Relaxed structures: P4/mmm FePt(100) on F-43m ZnS(110)

2 cells of FePt(100) on 1 of ZnS(110), with [001] along [1-10]; the film is strained by +2.4% and −1.5% in the plane and −0.5% along its normal. The learned potential PET-MAD placed the film on the substrate, for up to three pairs of terminations. DFT then relaxed up to 6 Å on each side of the interface, with the rest of the substrate held and the rest of the film rigid, and the same atoms of each slab alone.

The interface (10 Fe, 10 Pt, 10 S and 10 Zn atoms), relaxed in r2SCAN+rVV10:
40
Lattice="3.7975 0 0 0 5.3705 0 0 0 44.8" pbc="T T F"
S 3.796 4.121 6.791
Zn 1.896 3.067 7.356
Zn 0.002 5.366 8.731
S 1.9 1.343 8.833
Zn 1.9 2.696 10.739
S 0.001 4.047 10.69
Zn 0 0 12.61
S 1.899 1.343 12.61
Zn 1.899 2.685 14.508
S 0 4.028 14.508
Zn 0 0 16.407
S 1.899 1.343 16.407
Zn 1.899 2.685 18.306
S 0 4.028 18.306
S 1.899 1.322 20.175
Zn 0 5.356 20.234
Zn 1.899 2.708 22.012
S 0 4.022 22.148
S 1.899 1.302 23.868
Zn 0 5.113 24.252
Fe 1.899 2.896 25.737
Fe 1.899 0.415 25.991
Pt 0 4.342 26.838
Pt 0 1.687 27.079
Fe 1.899 0.323 28.432
Fe 1.899 3.018 28.376
Pt 0 4.346 29.678
Pt 0 1.666 29.756
Fe 1.899 0.318 31.06
Fe 1.899 3.003 31.06
Pt 0 1.66 32.417
Pt 0 4.346 32.417
Fe 1.899 0.318 33.775
Fe 1.899 3.003 33.775
Pt 0 1.66 35.132
Pt 0 4.346 35.132
Fe 1.899 0.318 36.489
Fe 1.899 3.003 36.489
Pt 0 1.66 37.846
Pt 0 4.346 37.846

The slab of F-43m ZnS(110) alone (10 S and 10 Zn atoms), relaxed in r2SCAN+rVV10:
20
Lattice="3.7975 0 0 0 5.3705 0 0 0 30.72" pbc="T T F"
S 3.796 4.121 6.692
Zn 1.896 3.067 7.257
Zn 0.002 5.366 8.632
S 1.9 1.343 8.733
Zn 1.9 2.696 10.64
S 0.001 4.047 10.591
Zn 0 0 12.511
S 1.899 1.343 12.511
Zn 1.899 2.685 14.409
S 0 4.028 14.409
Zn 0 0 16.308
S 1.899 1.343 16.308
Zn 1.899 2.685 18.207
S 0 4.028 18.207
Zn 0 0.013 20.08
S 1.899 1.363 20.125
S 3.797 4.028 21.982
Zn 1.898 2.68 22.086
Zn 0 0.383 23.46
S 1.899 1.435 24.028

The strained slab of P4/mmm FePt(100) alone (10 Fe and 10 Pt atoms), relaxed in r2SCAN+rVV10:
20
Lattice="3.7975 0 0 0 5.3705 0 0 0 25.6" pbc="T T F"
Fe 1.898 0.318 6.962
Fe 1.898 3.003 6.962
Pt 3.797 1.66 8.004
Pt 3.797 4.345 8.004
Fe 1.898 0.316 9.434
Fe 1.898 3.002 9.434
Pt 3.796 1.658 10.77
Pt 3.796 4.343 10.77
Fe 1.898 0.314 12.121
Fe 1.898 2.999 12.121
Pt 3.797 1.657 13.479
Pt 3.797 4.342 13.479
Fe 1.898 0.314 14.836
Fe 1.898 2.999 14.836
Pt 3.797 1.657 16.193
Pt 3.797 4.342 16.193
Fe 1.898 0.314 17.55
Fe 1.898 2.999 17.55
Pt 3.797 1.657 18.908
Pt 3.797 4.342 18.908

The interface (10 Fe, 10 Pt, 10 S and 10 Zn atoms), relaxed in r2SCAN+rVV10:
40
Lattice="3.7975 0 0 0 5.3705 0 0 0 44.8" pbc="T T F"
S 3.796 4.121 6.733
Zn 1.896 3.067 7.298
Zn 0.002 5.366 8.673
S 1.9 1.343 8.775
S 0.001 4.047 10.632
Zn 1.9 2.696 10.681
Zn 0 0 12.552
S 1.899 1.343 12.552
Zn 1.899 2.685 14.451
S 0 4.028 14.451
Zn 0 0 16.349
S 1.899 1.343 16.349
Zn 1.899 2.685 18.248
S 0 4.028 18.248
S 1.896 1.319 20.13
Zn 3.794 5.353 20.171
Zn 1.893 2.704 21.97
S 3.792 4.017 22.079
S 1.891 1.343 23.877
Zn 3.788 5.162 24.128
Pt 1.887 2.55 25.872
Pt 1.887 5.231 25.889
Fe 3.786 1.243 27.224
Fe 3.786 3.894 27.185
Pt 1.887 2.583 28.563
Pt 1.887 5.255 28.566
Fe 3.785 1.232 29.927
Fe 3.785 3.912 29.937
Pt 1.886 2.567 31.251
Pt 1.886 5.253 31.251
Fe 3.785 1.225 32.608
Fe 3.785 3.91 32.608
Pt 1.886 2.567 33.965
Pt 1.886 5.253 33.965
Fe 3.785 1.225 35.323
Fe 3.785 3.91 35.323
Pt 1.886 2.567 36.68
Pt 1.886 5.253 36.68
Fe 3.785 1.225 38.037
Fe 3.785 3.91 38.037

The strained slab of P4/mmm FePt(100) alone (10 Fe and 10 Pt atoms), relaxed in r2SCAN+rVV10:
20
Lattice="3.7975 0 0 0 5.3705 0 0 0 25.6" pbc="T T F"
Pt 1.88 2.518 6.787
Pt 1.88 5.203 6.787
Fe 3.779 1.175 8.039
Fe 3.779 3.86 8.039
Pt 1.88 2.517 9.449
Pt 1.88 5.202 9.449
Fe 3.78 1.174 10.816
Fe 3.78 3.859 10.816
Pt 1.881 2.516 12.121
Pt 1.881 5.202 12.121
Fe 3.779 1.174 13.479
Fe 3.779 3.859 13.479
Pt 1.881 2.516 14.836
Pt 1.881 5.202 14.836
Fe 3.779 1.174 16.193
Fe 3.779 3.859 16.193
Pt 1.881 2.516 17.55
Pt 1.881 5.202 17.55
Fe 3.779 1.174 18.908
Fe 3.779 3.859 18.908
